Relaxed point defects in Tl2In2S3Se (Fmm2)

Each is one defect in a periodic cell, named by the atoms that it adds and removes. Nearby atoms may have rearranged, and its site needn't be the most stable one. Unless it was free, the lattice is the bulk crystal's, which may come from another functional.

One S vacancy (In12S17Se6Tl12, charge +2), relaxed in r2SCAN+rVV10:
47
Lattice="0 0 -11.09 11.1675 0 0 0 -10.0678 -5.545" pbc="T T T"
Se 0.068 -6.718 -14.673
Tl 2.725 -8.387 -13.752
Tl 8.634 -5.006 -13.833
Tl 8.279 -8.348 -13.556
S 0.003 -10.031 -12.896
S 5.629 -6.742 -12.92
In 10.071 -2.146 -11.171
In 5.421 -8.408 -11.056
S 2.036 -6.812 -11.054
S 9.445 -6.645 -11.058
In 0.282 -5.09 -11.132
In 5.742 -5.057 -11.101
S 3.898 -3.406 -11.099
S 7.592 -3.274 -11.09
In 5.667 -1.659 -11.119
In 0.06 -8.381 -11.027
Se 0.038 -3.338 -9.182
Se 5.622 -6.71 -9.083
Se 5.553 -0.036 -9.083
Tl 8.252 -8.38 -8.51
Tl 2.707 -1.666 -8.353
Tl 3.045 -4.975 -8.287
Tl 8.661 -5.02 -8.347
Tl 2.723 -8.326 -8.223
Tl 8.287 -1.655 -8.02
S 5.532 -10.043 -7.399
S 11.162 -6.659 -7.375
S 5.645 -3.34 -7.413
In 5.813 -5.039 -5.598
In 5.391 -1.691 -5.565
S 8.976 -10.066 -5.55
In 5.659 -8.416 -5.518
In 10.141 -7.95 -5.549
S 7.614 -6.829 -5.542
S 3.914 -6.654 -5.528
In 0.25 -4.965 -5.54
S 9.449 -3.4 -5.538
S 2.025 -3.251 -5.534
In 0.077 -1.666 -5.536
S 3.578 -0.007 -5.502
S 7.298 -0.014 -5.525
Se 5.636 -3.39 -3.583
Se 11.162 -0.02 -3.507
Tl 8.265 -1.647 -3.094
Tl 3.085 -5.069 -2.854
Tl 2.728 -1.694 -2.714
S 0.018 -3.392 -1.878

One S vacancy (In12S17Se6Tl12, charge -2), relaxed in r2SCAN+rVV10:
47
Lattice="0 0 -11.09 11.1675 0 0 0 -10.0678 -5.545" pbc="T T T"
Se 0.005 -6.729 -14.557
Tl 2.83 -8.329 -13.785
Tl 8.257 -8.186 -13.79
Tl 8.364 -4.87 -13.654
Tl 2.807 -4.965 -13.514
S 0.016 -3.457 -12.854
S 5.546 -6.672 -12.786
In 11.07 -8.486 -11.85
In 5.618 -1.691 -11.248
S 7.438 -10.063 -11.096
In 0.024 -1.737 -11.073
In 5.561 -8.417 -10.989
S 1.897 -6.688 -11.04
S 9.138 -6.645 -11.03
In 11.109 -5.204 -10.972
S 3.769 -3.356 -10.995
S 7.476 -3.325 -10.98
S 1.841 -0.035 -11.026
S 9.361 -0.046 -11.029
In 5.644 -5.016 -10.879
Se -0.001 -10.053 -9.445
Se 5.608 -0.033 -9.184
Se 11.16 -3.43 -9.068
Se 5.585 -6.784 -8.983
Tl 2.434 -8.378 -8.542
Tl 8.698 -8.291 -8.483
Tl 2.891 -1.708 -8.383
Tl 8.467 -1.521 -8.329
Tl 2.759 -5.101 -8.068
Tl 8.36 -4.986 -7.967
S 5.579 -10.052 -7.471
S 0.002 -6.674 -7.252
S 5.612 -3.421 -7.298
In 0.07 -1.626 -6.326
In 5.552 -8.393 -5.656
S 3.742 -0.051 -5.572
In 0.011 -8.41 -5.463
S 7.394 -6.725 -5.457
S 1.965 -3.437 -5.508
S 9.281 -3.429 -5.489
In 5.621 -1.697 -5.509
S 3.683 -6.761 -5.436
In 5.517 -5.077 -5.389
In 0.039 -4.947 -5.368
Se 5.558 -3.331 -3.478
Tl 2.461 -1.689 -3.082
Tl 8.749 -1.605 -3.075

One S vacancy (In12S17Se6Tl12, charge +1, atomic moments summing to 0.6 μB), relaxed in r2SCAN+rVV10:
47
Lattice="0 0 -11.09 11.1675 0 0 0 -10.0678 -5.545" pbc="T T T"
Se 0.132 -6.646 -14.64
Tl 2.723 -8.418 -13.762
Tl 8.651 -5.012 -13.83
Tl 8.29 -8.351 -13.596
S 0.087 -3.449 -12.981
S 11.147 -10.028 -12.898
S 5.581 -6.756 -12.927
In 10.04 -2.195 -11.212
S 7.327 -10.065 -11.08
In 5.429 -8.414 -11.064
S 9.448 -6.643 -11.054
In 0.311 -5.111 -11.132
In 5.67 -5.067 -11.09
S 3.848 -3.355 -11.084
S 7.557 -3.353 -11.094
In 5.694 -1.677 -11.118
In 0.049 -8.384 -11.024
S 2.05 -6.85 -11.046
Se 0.079 -3.354 -9.197
Se 5.577 -6.75 -9.072
Se 5.585 -0.031 -9.096
Tl 8.26 -8.387 -8.453
Tl 2.704 -1.669 -8.396
Tl 2.984 -4.992 -8.274
Tl 8.689 -5.032 -8.347
Tl 2.729 -8.351 -8.193
Tl 8.299 -1.665 -8.085
S 5.567 -10.036 -7.382
S 0.053 -6.633 -7.371
S 5.618 -3.31 -7.417
In 5.743 -5.022 -5.606
In 5.412 -1.663 -5.574
S 9.051 -10.056 -5.549
In 5.672 -8.388 -5.512
In 10.125 -7.885 -5.509
S 3.862 -6.678 -5.515
S 7.577 -6.748 -5.544
In 0.281 -4.945 -5.543
S 9.453 -3.405 -5.545
S 2.042 -3.218 -5.545
In 0.067 -1.664 -5.541
S 3.58 -0.007 -5.502
Se 5.625 -3.352 -3.597
Se 11.149 -0.026 -3.512
Tl 8.265 -1.661 -3.057
Tl 3.054 -5.07 -2.851
Tl 2.723 -1.712 -2.684

One S vacancy (In12S17Se6Tl12, charge -1, atomic moments summing to 0.6 μB), relaxed in r2SCAN+rVV10:
47
Lattice="0 0 -11.09 11.1675 0 0 0 -10.0678 -5.545" pbc="T T T"
Se 0.013 -6.766 -14.562
Tl 2.907 -8.318 -13.865
Tl 8.175 -8.194 -13.915
Tl 2.764 -4.972 -13.55
Tl 8.402 -4.866 -13.602
S 5.565 -6.692 -12.802
S 0.026 -3.473 -12.821
In 11.165 -8.534 -11.699
In 5.615 -1.704 -11.28
S 9.267 -6.775 -11.094
In 0.023 -1.714 -11.082
S 9.344 -0.043 -11.058
In 5.585 -8.428 -10.997
S 1.872 -6.74 -11.029
S 3.756 -3.362 -11.015
S 7.465 -3.352 -10.999
S 1.868 -0.039 -11.048
In 11.131 -5.183 -10.926
In 5.616 -5.029 -10.904
Se 5.586 -0.033 -9.233
Se 11.145 -3.371 -9.051
Se 5.59 -6.781 -8.998
Tl 2.518 -8.38 -8.496
Tl 8.661 -8.248 -8.454
Tl 2.896 -1.699 -8.403
Tl 8.417 -1.532 -8.38
Tl 2.755 -5.061 -8.05
Tl 8.348 -4.947 -7.991
S 5.581 -10.061 -7.512
S 5.626 -3.423 -7.295
S 0 -6.682 -7.244
In 11.147 -1.585 -6.117
In 5.534 -8.388 -5.713
S 1.882 -3.349 -5.55
S 3.744 -0.041 -5.582
S 7.456 -0.008 -5.561
In 0.021 -8.432 -5.472
S 3.678 -6.74 -5.47
S 7.397 -6.737 -5.474
S 9.281 -3.39 -5.482
In 5.62 -1.686 -5.514
In 5.532 -5.077 -5.386
In 0.018 -4.967 -5.375
Se 0.001 -0.032 -3.789
Se 5.55 -3.33 -3.49
Tl 2.585 -1.672 -3.009
Tl 8.605 -1.558 -3.001

One Se vacancy (In12S18Se5Tl12, charge +2), loosely relaxed in r2SCAN+rVV10:
47
Lattice="0 0 -11.09 11.1675 0 0 0 -10.0678 -5.545" pbc="T T T"
Se 0.014 -6.871 -14.524
Tl 3.006 -8.388 -14.006
Tl 8.173 -8.403 -14.039
Tl 2.83 -5.074 -13.587
Tl 8.353 -5.079 -13.561
S 0.006 -10.055 -13.098
S 5.585 -6.646 -12.867
S 0.012 -3.408 -12.726
In 11.156 -7.982 -11.91
In 5.604 -1.704 -11.276
In 5.586 -8.43 -11.126
S 3.726 -3.338 -11.061
S 7.468 -3.345 -11.069
S 1.86 -6.682 -11.019
S 9.295 -6.676 -11.003
In 5.589 -5.007 -10.966
In 0.005 -1.618 -11.007
In 0.001 -5.017 -10.826
Se 5.589 -0.01 -9.263
Se 5.589 -6.796 -9.063
Se 11.16 -3.231 -8.935
Tl 2.799 -8.382 -8.481
Tl 8.342 -8.405 -8.451
Tl 3.03 -1.7 -8.433
Tl 8.122 -1.731 -8.381
Tl 8.368 -5.053 -7.991
Tl 2.796 -5.036 -7.971
S 5.59 -10.051 -7.536
S 5.577 -3.404 -7.261
S 11.151 -6.591 -7.218
In 0.012 -2.061 -6.338
In 5.573 -8.359 -5.729
S 9.294 -10.066 -5.578
S 1.873 -10.047 -5.583
In 11.161 -8.424 -5.571
S 3.703 -0.003 -5.575
S 7.463 -0.008 -5.576
S 3.711 -6.718 -5.516
S 7.449 -6.726 -5.502
In 5.578 -1.647 -5.481
In 5.588 -5.063 -5.367
S 1.865 -3.366 -5.407
S 9.312 -3.36 -5.426
In 0 -5.032 -5.273
Se 5.588 -3.309 -3.458
Tl 8.437 -1.711 -2.776
Tl 2.776 -1.704 -2.721

One Se vacancy (In12S18Se5Tl12, charge -2), relaxed in r2SCAN+rVV10:
47
Lattice="0 0 -11.09 11.1675 0 0 0 -10.0678 -5.545" pbc="T T T"
Se 11.159 -6.666 -14.747
Tl 2.327 -8.429 -13.451
Tl 8.711 -8.346 -13.469
S 5.604 -6.754 -12.992
In 11.117 -5.152 -11.284
In 5.638 -5.015 -11.234
S 3.766 -3.363 -11.167
S 7.494 -3.35 -11.199
In 0.005 -1.71 -11.232
In 5.545 -8.41 -11.143
S 1.887 -6.647 -11.085
S 9.184 -6.636 -11.073
S 7.43 -10.051 -11.031
In 5.632 -1.704 -11.043
In 11.071 -8.457 -10.217
Se 0.019 -3.417 -9.259
Se 5.537 -6.695 -9.186
Se 5.601 -0.081 -9.036
Tl 2.788 -4.968 -8.586
Tl 8.363 -4.864 -8.503
Tl 2.749 -8.432 -8.259
Tl 8.243 -8.295 -8.161
Tl 2.535 -1.622 -8.135
Tl 8.82 -1.564 -8.042
S 5.575 -3.334 -7.498
S 0.007 -6.672 -7.449
S 5.571 -10.042 -7.317
S 0.006 -0.014 -7.022
In 5.51 -5.076 -5.732
In 0.063 -4.909 -5.688
In 5.623 -1.688 -5.654
In 11.159 -8.375 -5.617
S 3.683 -6.761 -5.609
S 7.381 -6.736 -5.578
S 2.024 -3.453 -5.61
S 9.29 -3.409 -5.586
S 3.736 -0.058 -5.497
In 5.53 -8.413 -5.387
In 0.12 -1.598 -4.832
Se 5.627 -3.406 -3.681
Tl 8.337 -5.047 -3.053
Tl 2.839 -5.123 -2.909
Tl 2.799 -1.78 -2.862
Tl 8.495 -1.64 -2.904
S 11.166 -3.398 -1.971
S 1.819 -0.005 -0.094
S 9.348 -0.017 -0.089

One Se vacancy (In12S18Se5Tl12, charge +1, atomic moments summing to 0.5 μB), relaxed in r2SCAN+rVV10:
47
Lattice="0 0 -11.09 11.1675 0 0 0 -10.0678 -5.545" pbc="T T T"
Se 0.009 -6.799 -14.537
Tl 2.778 -8.414 -13.912
Tl 8.371 -8.449 -13.821
Tl 8.299 -5.124 -13.674
Tl 2.872 -5.113 -13.576
S 11.159 -9.86 -12.904
S 5.576 -6.625 -12.863
S 0.004 -3.367 -12.823
In 5.576 -1.666 -11.297
S 7.449 -10.017 -11.108
In 5.555 -8.383 -11.096
In 11.142 -5.111 -11.055
S 3.738 -3.335 -11.08
S 7.463 -3.3 -11.139
In 0.025 -1.624 -11.055
S 1.881 -6.684 -10.997
S 9.28 -6.731 -10.998
In 5.621 -4.984 -10.964
In 0.014 -8.445 -10.801
Se 5.602 -0.02 -9.239
Se 0.011 -3.297 -9.053
Se 5.59 -6.751 -9.045
Tl 8.133 -1.743 -8.507
Tl 8.326 -8.384 -8.384
Tl 3.062 -1.685 -8.415
Tl 2.791 -8.408 -8.323
Tl 2.735 -5.055 -8.148
Tl 8.437 -5.053 -8.051
S 5.575 -9.987 -7.518
S 11.152 -6.622 -7.29
S 5.583 -3.345 -7.344
In 11.15 -2.048 -6.513
S 1.854 -10.018 -5.584
In 5.591 -8.337 -5.643
S 3.721 -0.004 -5.562
In 11.134 -8.381 -5.533
S 3.704 -6.711 -5.531
S 7.437 -6.674 -5.482
In 5.551 -5.031 -5.48
S 9.333 -3.374 -5.509
S 1.851 -3.328 -5.526
In 5.615 -1.628 -5.532
In 0.039 -5.044 -5.321
Se 5.593 -3.302 -3.517
Tl 2.741 -1.741 -2.907
Tl 8.503 -1.707 -2.86
S 9.306 -0.004 -0.019

One Se vacancy (In12S18Se5Tl12, charge -1, atomic moments summing to 0.6 μB), relaxed in r2SCAN+rVV10:
47
Lattice="0 0 -11.09 11.1675 0 0 0 -10.0678 -5.545" pbc="T T T"
Se 11.156 -6.662 -14.751
Tl 2.444 -8.437 -13.566
Tl 8.602 -8.346 -13.566
S 5.606 -6.76 -12.995
S 0.006 -10.055 -12.697
In 11.129 -5.147 -11.254
In 5.625 -5.023 -11.238
S 7.494 -3.366 -11.177
In 0.003 -1.706 -11.175
In 5.545 -8.413 -11.134
S 1.872 -6.71 -11.072
S 3.763 -3.357 -11.142
S 7.437 -10.05 -11.036
S 9.256 -6.74 -11.042
In 5.643 -1.707 -10.996
In 11.138 -8.534 -10.476
Se 5.541 -6.691 -9.176
Se 0.013 -3.432 -9.224
Se 5.591 -0.054 -9.019
Tl 2.786 -4.991 -8.569
Tl 8.368 -4.901 -8.499
Tl 2.76 -8.413 -8.244
Tl 8.261 -8.296 -8.177
Tl 2.606 -1.657 -8.154
Tl 8.709 -1.578 -8.104
S 0.009 -6.718 -7.459
S 5.569 -3.322 -7.475
S 5.587 -10.06 -7.295
In 5.544 -5.072 -5.718
In 0.041 -4.939 -5.7
In 11.15 -8.392 -5.596
S 3.688 -6.736 -5.604
S 7.405 -6.733 -5.566
S 9.315 -3.359 -5.561
In 5.612 -1.674 -5.624
S 1.911 -3.347 -5.548
S 3.723 -0.045 -5.499
In 5.537 -8.398 -5.392
In 0.047 -1.564 -4.993
Se 5.622 -3.403 -3.663
Tl 8.374 -5.015 -3.037
Tl 2.812 -5.099 -2.949
Tl 8.414 -1.614 -2.8
Tl 2.901 -1.73 -2.714
S 11.162 -3.373 -1.935
S 1.824 -0.005 -0.055
S 9.332 -0.024 -0.053

One Tl vacancy (In12S18Se6Tl11, charge -1), loosely relaxed in r2SCAN+rVV10:
47
Lattice="0 0 -11.09 11.1675 0 0 0 -10.0678 -5.545" pbc="T T T"
Se 0.004 -6.753 -14.619
Tl 8.373 -8.394 -13.85
Tl 2.836 -5.39 -13.898
Tl 8.36 -5.047 -13.812
S 11.14 -10.058 -12.949
S 5.616 -6.696 -12.948
S 11.154 -3.377 -12.927
S 7.424 -10.061 -11.074
In 0.085 -8.368 -11.129
In 5.537 -8.407 -11.144
S 1.913 -6.7 -11.057
S 9.339 -6.746 -11.079
In 0.037 -5.076 -11.089
In 5.569 -5.018 -11.117
S 3.724 -3.355 -11.091
S 7.447 -3.354 -11.071
In 0.004 -1.681 -11.117
In 5.577 -1.692 -11.075
S 9.331 -0.003 -11.074
Se 5.59 -6.725 -9.134
Se -0.001 -3.367 -9.119
Se 5.587 -0.005 -9.09
Tl 8.384 -8.404 -8.292
Tl 2.79 -8.339 -8.32
Tl 8.4 -5.057 -8.313
Tl 2.826 -4.799 -8.251
Tl 8.366 -1.681 -8.315
Tl 2.711 -1.226 -8.318
S 0.013 -6.722 -7.355
S 5.609 -3.338 -7.38
S 5.58 -10.044 -7.347
S 3.703 -6.694 -5.563
In 5.593 -5.061 -5.582
In 11.152 -1.712 -5.59
In 0.051 -8.418 -5.516
In 5.544 -8.362 -5.496
S 7.448 -6.721 -5.527
In 11.15 -5.045 -5.511
S 1.835 -3.377 -5.522
S 9.288 -3.379 -5.529
In 5.551 -1.652 -5.546
S 3.694 -0.003 -5.496
Se 5.585 -3.382 -3.582
Se 0.008 -0.025 -3.602
Tl 2.796 -1.809 -2.758
Tl 8.368 -1.684 -2.762
S 1.879 -0.028 -0.016

One In vacancy (In11S18Se6Tl12, charge -3), relaxed in r2SCAN+rVV10:
47
Lattice="0 0 -11.09 11.1675 0 0 0 -10.0678 -5.545" pbc="T T T"
Se 0.008 -6.554 -14.508
Tl 8.815 -8.443 -14.275
Tl 2.437 -8.378 -14.22
Tl 8.389 -5.074 -13.768
S 5.584 -6.698 -12.926
In 0.014 -4.961 -11.173
In 5.581 -8.428 -11.125
In 0.022 -8.33 -11.078
S 9.331 -6.665 -11.079
S 1.862 -6.65 -11.08
S 3.727 -3.41 -11.062
S 7.41 -3.405 -11.056
In 5.569 -1.722 -11.076
In 0.011 -1.387 -11.099
S 9.085 -0.15 -11.081
S 2.07 -0.103 -11.058
In 5.569 -5.093 -11.034
Se 0.014 -3.233 -9.192
Se 5.579 -6.803 -9.08
Se 5.578 -0.033 -9.095
Tl 8.567 -5.073 -8.381
Tl 2.59 -5.019 -8.359
Tl 8.324 -1.665 -8.345
Tl 2.808 -1.621 -8.344
Tl 8.746 -8.386 -7.894
Tl 2.422 -8.342 -7.847
S 11.157 -6.556 -7.591
S 5.577 -3.33 -7.407
S 0.004 -0.007 -7.332
In 11.163 -5.193 -5.578
In 5.588 -5.033 -5.608
In 11.149 -1.806 -5.583
In 5.608 -8.391 -5.528
S 3.745 -6.716 -5.518
S 7.442 -6.69 -5.531
S 9.307 -3.455 -5.538
S 1.853 -3.431 -5.539
In 5.586 -1.661 -5.549
S 3.721 -0.032 -5.539
S 7.445 -0.02 -5.54
Se 5.586 -3.397 -3.583
Se 0.004 -0.064 -3.62
Tl 2.751 -4.968 -2.747
Tl 2.822 -1.58 -2.693
Tl 8.352 -1.66 -2.638
S 0.015 -3.18 -1.823
S 5.585 -0.013 -1.808

One In vacancy (In11S18Se6Tl12, charge -2, atomic moments summing to 0.7 μB), relaxed in r2SCAN+rVV10:
47
Lattice="0 0 -11.09 11.1675 0 0 0 -10.0678 -5.545" pbc="T T T"
Se 11.162 -6.559 -14.52
Tl 2.395 -8.373 -14.269
Tl 8.82 -8.437 -14.289
Tl 8.374 -5.077 -13.761
Tl 2.764 -4.971 -13.811
S 0.005 -10.057 -12.881
S 5.584 -6.703 -12.925
In 0.008 -4.96 -11.17
In 5.584 -8.441 -11.128
In 0.022 -8.319 -11.075
S 9.322 -6.659 -11.078
S 1.866 -6.644 -11.087
S 3.727 -3.414 -11.055
S 7.427 -3.421 -11.052
In 5.581 -1.733 -11.071
In 0.011 -1.399 -11.102
S 2.072 -0.093 -11.061
S 9.093 -0.128 -11.068
In 5.571 -5.096 -11.036
Se 0.014 -3.236 -9.189
Se 5.577 -6.809 -9.083
Se 5.576 -0.034 -9.094
Tl 8.537 -5.071 -8.403
Tl 2.616 -5.014 -8.393
Tl 8.325 -1.661 -8.321
Tl 2.82 -1.6 -8.304
Tl 8.781 -8.391 -7.861
Tl 2.363 -8.329 -7.789
S 11.145 -6.556 -7.587
S 5.581 -3.333 -7.409
In 11.153 -5.166 -5.581
In 5.59 -5.042 -5.614
In 11.157 -1.796 -5.587
In 5.605 -8.401 -5.539
S 3.74 -6.723 -5.521
S 7.446 -6.703 -5.535
S 1.857 -3.431 -5.548
S 9.3 -3.432 -5.544
In 5.591 -1.668 -5.542
S 3.718 -0.04 -5.533
S 7.455 -0.032 -5.54
Se 5.595 -3.414 -3.585
Se 0.019 -0.057 -3.62
Tl 2.841 -1.585 -2.712
Tl 8.351 -1.649 -2.65
S 0.01 -3.186 -1.827
S 5.589 -0.032 -1.81

One interstitial S atom (In12S19Se6Tl12, charge -2), relaxed in r2SCAN+rVV10:
49
Lattice="0 0 -11.09 11.1675 0 0 0 -10.0678 -5.545" pbc="T T T"
Se 0.027 -6.862 -14.63
Tl 2.628 -8.358 -14.066
Tl 8.538 -5.064 -13.877
Tl 2.994 -4.95 -13.787
Tl 8.134 -8.442 -13.534
S 5.45 -6.512 -12.969
S 0.094 -3.421 -12.835
S 6.574 -9.386 -11.194
In 11.059 -8.664 -11.122
In 4.506 -8.062 -11.141
S 1.934 -6.943 -11.056
S 9.458 -6.734 -11.072
In 5.784 -4.961 -11.081
S 7.6 -3.32 -11.095
In 5.726 -1.678 -11.139
In 0.189 -5.155 -11.05
S 3.865 -3.351 -11.038
In 11.148 -1.745 -10.983
S 9.232 -0.166 -11.001
S 1.805 -0.014 -11.03
Se 5.603 -0.008 -9.152
Se 5.505 -6.613 -9.103
Se 0.115 -3.49 -9.054
Tl 8.033 -8.513 -8.834
Tl 2.862 -1.665 -8.251
Tl 3.064 -4.924 -8.226
Tl 2.604 -8.271 -8.111
Tl 8.573 -5.192 -8.13
Tl 8.425 -1.809 -8.135
S 0.463 -0.042 -7.557
S 5.562 -10.021 -7.387
S 0.014 -6.813 -7.376
S 5.661 -3.206 -7.259
In 10.978 -8.517 -5.564
In 5.604 -8.327 -5.567
In 0.031 -1.768 -5.584
S 9.095 -0.465 -5.588
S 7.508 -6.737 -5.521
S 3.816 -6.575 -5.502
In 0.232 -5.179 -5.513
In 5.763 -4.971 -5.492
S 9.423 -3.751 -5.51
S 1.93 -3.39 -5.474
In 5.409 -1.471 -5.451
S 3.279 -0.197 -5.428
Se 5.737 -3.251 -3.548
Se 0.332 -0.043 -3.385
Tl 8.697 -1.641 -2.837
Tl 2.809 -1.64 -2.624

One interstitial S atom (In12S19Se6Tl12, charge -1, atomic moments summing to 0.6 μB), loosely relaxed in r2SCAN+rVV10:
49
Lattice="0 0 -11.09 11.1675 0 0 0 -10.0678 -5.545" pbc="T T T"
Se 0.028 -6.833 -14.633
Tl 2.666 -8.35 -14.048
Tl 8.565 -5.015 -13.819
Tl 8.145 -8.365 -13.634
S 5.474 -6.577 -12.953
S 0.108 -3.416 -12.871
S 6.66 -9.668 -11.176
In 11.116 -8.562 -11.113
In 4.668 -8.125 -11.116
S 1.966 -6.91 -11.07
S 9.468 -6.688 -11.056
In 0.221 -5.122 -11.056
In 5.769 -4.981 -11.074
S 3.862 -3.368 -11.056
S 7.592 -3.341 -11.061
In 5.721 -1.692 -11.129
In 11.105 -1.74 -11.029
S 9.216 -0.129 -11.031
S 1.786 -0.03 -11.038
Se 5.556 -6.662 -9.099
Se 0.096 -3.453 -9.064
Se 5.599 -0.019 -9.14
Tl 8.181 -8.424 -8.644
Tl 2.812 -1.658 -8.346
Tl 8.571 -5.068 -8.204
Tl 3.06 -4.937 -8.228
Tl 2.619 -8.276 -8.12
Tl 8.41 -1.706 -8.111
S 0.327 -0.09 -7.478
S 5.613 -10.055 -7.404
S 11.164 -6.793 -7.355
S 5.644 -3.317 -7.308
In 5.624 -8.374 -5.576
In 0.046 -1.762 -5.554
In 10.994 -8.502 -5.54
S 7.523 -6.759 -5.535
S 3.812 -6.654 -5.495
In 0.222 -5.135 -5.511
In 5.747 -5.038 -5.493
S 9.45 -3.614 -5.512
S 1.975 -3.395 -5.48
In 5.29 -1.635 -5.491
S 8.931 -0.263 -5.507
S 3.303 -0.151 -5.479
Se 5.689 -3.326 -3.535
Se 0.269 -0.082 -3.457
Tl 8.57 -1.648 -2.838
Tl 2.986 -4.947 -2.728
Tl 2.818 -1.621 -2.579

One interstitial Se atom (In12S18Se7Tl12, charge -2), loosely relaxed in r2SCAN+rVV10:
49
Lattice="0 0 -11.09 11.1675 0 0 0 -10.0678 -5.545" pbc="T T T"
S 1.839 -10.055 -16.588
Se 0.065 -6.856 -14.621
Tl 2.665 -8.354 -14.082
Tl 3.01 -4.934 -13.78
Tl 8.182 -8.464 -13.559
S 5.44 -6.459 -12.982
S 0.091 -3.383 -12.845
S 6.521 -9.296 -11.231
S 7.595 -3.293 -11.15
In 5.713 -1.653 -11.178
In 11.123 -8.627 -11.138
In 4.448 -7.994 -11.142
S 1.951 -6.886 -11.058
S 9.489 -6.725 -11.083
In 0.175 -5.113 -11.062
In 5.781 -4.932 -11.084
S 3.858 -3.321 -11.044
In 0.019 -1.717 -10.985
S 9.258 -0.149 -10.99
Se 5.635 -0.001 -9.174
Se 5.511 -6.57 -9.105
Se 0.14 -3.462 -9.06
Tl 8.028 -8.512 -8.875
Tl 8.373 -1.924 -8.276
Tl 2.897 -1.652 -8.25
Tl 3.058 -4.923 -8.242
Tl 2.623 -8.278 -8.101
Tl 8.608 -5.246 -8.085
S 0.5 -0.003 -7.567
S 5.561 -9.985 -7.408
S 0.038 -6.806 -7.373
S 5.656 -3.168 -7.263
Se 8.996 -0.491 -5.663
In 11.006 -8.502 -5.554
In 5.614 -8.302 -5.577
In 0.062 -1.777 -5.615
S 7.51 -6.71 -5.527
S 3.822 -6.553 -5.508
In 0.254 -5.176 -5.504
In 5.764 -4.939 -5.504
S 9.427 -3.791 -5.505
S 1.952 -3.386 -5.494
In 5.431 -1.418 -5.461
S 3.276 -0.177 -5.418
Se 5.755 -3.21 -3.568
Se 0.323 -0.023 -3.416
Tl 8.52 -5.091 -2.827
Tl 8.703 -1.652 -2.77
Tl 2.809 -1.634 -2.667

One interstitial Se atom (In12S18Se7Tl12, charge -1, atomic moments summing to 0.6 μB), loosely relaxed in r2SCAN+rVV10:
49
Lattice="0 0 -11.09 11.1675 0 0 0 -10.0678 -5.545" pbc="T T T"
Se 0.105 -6.764 -14.635
Tl 2.783 -8.405 -13.916
Tl 8.255 -8.105 -13.816
Tl 3.03 -5.034 -13.817
S 5.536 -6.8 -12.824
Se 8.625 -10.047 -11.638
S 7.558 -3.29 -11.223
In 0.032 -8.401 -11.06
S 1.983 -6.774 -11.075
In 0.211 -5.031 -11.139
In 5.803 -5.037 -11.122
S 3.839 -3.449 -11.057
In 5.611 -1.714 -11.066
In 11.16 -1.666 -11.104
S 9.274 -0.045 -11.054
S 9.462 -6.608 -11.049
In 4.729 -8.205 -10.79
S 6.737 -9.945 -10.473
Se 0.156 -3.364 -9.131
Se 5.838 -6.441 -8.953
Se 5.688 -0.044 -9.045
Tl 8.352 -1.773 -8.472
Tl 8.348 -8.3 -8.355
Tl 2.783 -1.679 -8.365
Tl 3.042 -5.025 -8.347
Tl 8.61 -4.955 -8.319
Tl 2.744 -8.359 -8.126
S 0.03 -6.759 -7.368
S 5.649 -3.294 -7.389
S 0.147 -0.014 -7.395
In 5.722 -5.081 -5.651
S 7.536 -6.748 -5.636
S 3.281 -0.31 -5.608
S 1.852 -10.046 -5.533
In 5.667 -8.398 -5.495
In 11.102 -8.436 -5.524
S 3.825 -6.722 -5.503
In 0.169 -5.076 -5.54
S 9.448 -3.457 -5.509
S 1.977 -3.408 -5.537
In 5.21 -1.776 -5.51
In 0.101 -1.731 -5.547
Se 5.648 -3.485 -3.572
Se 0.11 -0.047 -3.518
Tl 8.601 -4.924 -2.832
Tl 8.331 -1.592 -2.795
Tl 2.755 -1.679 -2.709
S 0.086 -3.32 -1.868
S 5.534 -0.003 -1.773

One interstitial Tl atom (In12S18Se6Tl13, charge +3), loosely relaxed in r2SCAN+rVV10:
49
Lattice="0 0 -11.09 11.1675 0 0 0 -10.0678 -5.545" pbc="T T T"
Se 11.138 -6.737 -14.623
Tl 2.817 -8.335 -13.872
Tl 8.249 -8.118 -13.931
Tl 2.81 -5.046 -13.79
Tl 8.496 -4.873 -13.718
S 5.601 -6.685 -12.897
S 0.061 -3.4 -12.932
In 5.261 -1.694 -11.377
S 7.313 -3.26 -11.214
In 5.449 -8.378 -11.1
S 9.316 -6.718 -11.058
In 0.045 -5.075 -11.051
S 3.599 -3.452 -11.059
In 0.157 -1.721 -11.12
In 0.012 -8.346 -10.959
S 1.903 -6.745 -11.034
In 5.493 -5.06 -11
S 1.944 -0.007 -11.017
Tl 7.997 -1.48 -9.48
Se 5.547 -0.092 -9.261
Se 5.613 -6.754 -9.058
Se 11.142 -3.35 -9.095
Se 0.013 -10.014 -8.926
Tl 2.787 -8.358 -8.305
Tl 8.438 -8.177 -8.28
Tl 2.824 -1.734 -8.289
Tl 2.816 -5.064 -8.242
Tl 8.378 -4.861 -8.153
S 5.574 -10.02 -7.528
S 0.029 -6.72 -7.362
S 5.648 -3.366 -7.301
S 0.102 -0.113 -7.146
Tl 8.889 -1.253 -6.943
In 5.599 -8.36 -5.676
In 0.116 -8.397 -5.513
S 3.719 -6.757 -5.513
S 7.47 -6.727 -5.492
In 0.154 -5.06 -5.547
In 5.576 -5.083 -5.47
S 2.082 -3.474 -5.463
S 3.667 -0.029 -5.547
In 5.454 -1.736 -5.444
S 9.508 -3.266 -5.344
S 7.346 -0.021 -5.264
In 0.427 -1.727 -5.168
Se 5.589 -3.411 -3.466
Tl 2.819 -1.646 -2.692
Tl 8.378 -1.564 -2.736
S 9.397 -0.062 -0.137
